Relaxed structures: I4/mmm CaO2(001) on P-421m BaSe3(001)

5 cells of CaO2(001) on 1 of BaSe3(001), with [2-10] along [100]; the film is strained by −0.2% and −0.2% in the plane and +0.3% along its normal. The learned potential PET-MAD placed the film on the substrate, for up to three pairs of terminations. DFT then relaxed up to 6 Å on each side of the interface, with the rest of the substrate held and the rest of the film rigid, and the same atoms of each slab alone.

The interface (12 Ba, 30 Ca, 60 O and 36 Se atoms), relaxed in r2SCAN+rVV10:
138
Lattice="7.3075 0 0 0 7.3075 0 0 0 60.48" pbc="T T F"
Se 5.935 2.296 7.387
Se 1.35 5.029 7.397
Se 7.296 3.659 8.776
Ba 7.306 0.019 9.311
Ba 3.65 3.667 9.308
Se 3.659 0.01 10.161
Se 2.22 1.436 11.397
Se 5.088 5.875 11.389
Se 5.886 2.237 11.563
Se 1.414 5.074 11.56
Se 0 3.654 12.865
Ba 0 0 13.589
Ba 3.654 3.654 13.589
Se 3.654 0 14.313
Se 2.256 1.397 15.645
Se 5.051 5.91 15.645
Se 5.91 2.256 15.761
Se 1.397 5.051 15.761
Se 0 3.654 17.093
Ba 0 0 17.818
Ba 3.654 3.654 17.818
Se 3.654 0 18.542
Se 2.256 1.397 19.874
Se 5.051 5.91 19.874
Se 5.91 2.256 19.99
Se 1.397 5.051 19.99
Se 0 3.654 21.322
Ba 0 0 22.046
Ba 3.654 3.654 22.046
Se 3.654 0 22.771
Se 2.256 1.397 24.102
Se 5.051 5.91 24.102
Se 5.91 2.256 24.218
Se 1.397 5.051 24.218
Se 0 3.654 25.55
Ba 0 0 26.275
Ba 3.654 3.654 26.275
Se 3.656 7.304 26.975
Se 2.249 1.403 28.295
Se 5.063 5.896 28.293
Se 5.888 2.232 28.511
Se 1.422 5.069 28.51
Se 0.002 3.65 29.772
Ba 3.652 3.646 30.588
Ba 0.002 7.303 30.577
Se 3.66 7.296 31.029
Se 2.295 1.35 32.437
Se 5.026 5.932 32.433
O 5.169 0.724 34.901
O 0.701 2.207 34.878
O 3.671 3.646 34.861
O 6.64 5.088 34.876
O 2.174 6.567 34.904
Ca 2.944 1.443 35.563
Ca 4.402 5.842 35.563
Ca 0.019 7.296 35.745
Ca 5.861 2.916 35.764
Ca 1.486 4.368 35.764
O 5.113 0.743 36.404
O 0.777 2.167 36.38
O 3.674 3.64 36.367
O 6.573 5.114 36.379
O 2.236 6.538 36.406
O 0.009 0.007 38.225
O 2.925 1.482 38.221
O 5.869 2.93 38.226
O 1.457 4.389 38.226
O 4.403 5.835 38.221
Ca 5.12 0.722 38.927
Ca 3.669 3.65 38.95
Ca 2.218 6.578 38.924
Ca 0.751 2.184 38.985
Ca 6.587 5.115 38.984
O 2.944 1.448 39.715
O 5.867 2.909 39.715
O 1.482 4.371 39.715
O 4.405 5.832 39.715
O 0.021 7.294 39.715
O 5.137 0.717 41.539
O 0.752 2.178 41.539
O 3.675 3.64 41.539
O 6.598 5.101 41.539
O 2.214 6.563 41.539
Ca 2.945 1.448 42.291
Ca 5.868 2.909 42.291
Ca 1.483 4.371 42.291
Ca 4.406 5.832 42.291
Ca 0.021 7.294 42.291
O 5.136 0.717 43.044
O 0.751 2.179 43.044
O 3.675 3.64 43.044
O 6.598 5.102 43.044
O 2.213 6.563 43.044
O 2.944 1.448 44.867
O 5.867 2.909 44.867
O 1.483 4.371 44.867
O 4.406 5.832 44.867
O 0.021 7.294 44.867
Ca 5.137 0.717 45.619
Ca 0.752 2.179 45.619
Ca 3.675 3.64 45.619
Ca 6.598 5.102 45.619
Ca 2.214 6.563 45.619
O 2.944 1.448 46.372
O 5.867 2.909 46.372
O 1.482 4.371 46.372
O 4.405 5.832 46.372
O 0.021 7.294 46.372
O 5.137 0.717 48.195
O 0.752 2.178 48.195
O 3.675 3.64 48.195
O 6.598 5.101 48.195
O 2.214 6.563 48.195
Ca 2.935 1.449 48.931
Ca 5.858 2.911 48.931
Ca 1.474 4.372 48.931
Ca 4.397 5.834 48.931
Ca 0.012 7.295 48.931
O 5.121 0.723 49.693
O 0.737 2.184 49.693
O 3.66 3.646 49.693
O 6.583 5.107 49.693
O 2.198 6.569 49.693
O 2.944 1.443 51.549
O 5.867 2.905 51.549
O 1.483 4.366 51.549
O 4.406 5.828 51.549
O 0.021 7.289 51.549
Ca 5.135 0.711 52.238
Ca 0.75 2.172 52.238
Ca 3.673 3.634 52.238
Ca 6.596 5.095 52.238
Ca 2.212 6.557 52.238
O 2.94 1.439 53.059
O 5.863 2.901 53.059
O 1.479 4.362 53.059
O 4.402 5.824 53.059
O 0.017 7.285 53.059

The strained slab of I4/mmm CaO2(001) alone (30 Ca and 60 O atoms), relaxed in r2SCAN+rVV10:
90
Lattice="7.3075 0 0 0 7.3075 0 0 0 32" pbc="T T F"
O 5.135 0.721 6.925
O 0.75 2.183 6.925
O 3.673 3.644 6.925
O 6.596 5.106 6.925
O 2.212 6.567 6.926
Ca 2.944 1.449 7.735
Ca 5.867 2.91 7.735
Ca 1.482 4.372 7.735
Ca 4.406 5.833 7.735
Ca 0.021 7.295 7.735
O 5.137 0.718 8.431
O 0.752 2.179 8.43
O 3.675 3.64 8.43
O 6.598 5.102 8.43
O 2.214 6.564 8.431
O 0.008 0.013 10.269
O 2.931 1.474 10.269
O 5.855 2.936 10.269
O 1.47 4.397 10.269
O 4.393 5.858 10.269
Ca 5.131 0.729 10.999
Ca 0.747 2.191 11.001
Ca 3.67 3.652 11
Ca 6.593 5.114 11.001
Ca 2.208 6.575 10.998
O 2.947 1.446 11.761
O 5.87 2.907 11.761
O 1.486 4.369 11.761
O 4.409 5.83 11.761
O 0.024 7.292 11.761
O 5.14 0.715 13.584
O 0.755 2.176 13.584
O 3.679 3.638 13.584
O 6.602 5.099 13.584
O 2.217 6.561 13.584
Ca 2.948 1.446 14.336
Ca 5.871 2.907 14.336
Ca 1.486 4.369 14.336
Ca 4.41 5.83 14.336
Ca 0.025 7.292 14.336
O 5.139 0.715 15.089
O 0.755 2.176 15.089
O 3.678 3.638 15.089
O 6.601 5.099 15.089
O 2.216 6.561 15.089
O 2.948 1.446 16.912
O 5.871 2.907 16.912
O 1.486 4.369 16.912
O 4.409 5.83 16.912
O 0.025 7.292 16.912
Ca 5.14 0.715 17.665
Ca 0.756 2.176 17.665
Ca 3.679 3.638 17.665
Ca 6.602 5.099 17.665
Ca 2.217 6.561 17.665
O 2.947 1.446 18.417
O 5.87 2.907 18.417
O 1.486 4.369 18.417
O 4.409 5.83 18.417
O 0.024 7.292 18.417
O 5.14 0.715 20.24
O 0.755 2.176 20.24
O 3.679 3.638 20.24
O 6.602 5.099 20.24
O 2.217 6.561 20.24
Ca 2.939 1.447 20.976
Ca 5.862 2.908 20.976
Ca 1.477 4.37 20.976
Ca 4.4 5.832 20.976
Ca 0.016 7.293 20.976
O 5.125 0.721 21.738
O 0.74 2.182 21.738
O 3.663 3.644 21.738
O 6.586 5.105 21.738
O 2.202 6.567 21.738
O 2.948 1.441 23.595
O 5.871 2.902 23.595
O 1.486 4.364 23.595
O 4.409 5.825 23.595
O 0.025 7.287 23.595
Ca 5.138 0.709 24.283
Ca 0.754 2.17 24.283
Ca 3.677 3.632 24.283
Ca 6.6 5.093 24.283
Ca 2.215 6.555 24.283
O 2.944 1.437 25.104
O 5.867 2.898 25.104
O 1.482 4.36 25.104
O 4.405 5.821 25.104
O 0.021 7.283 25.104
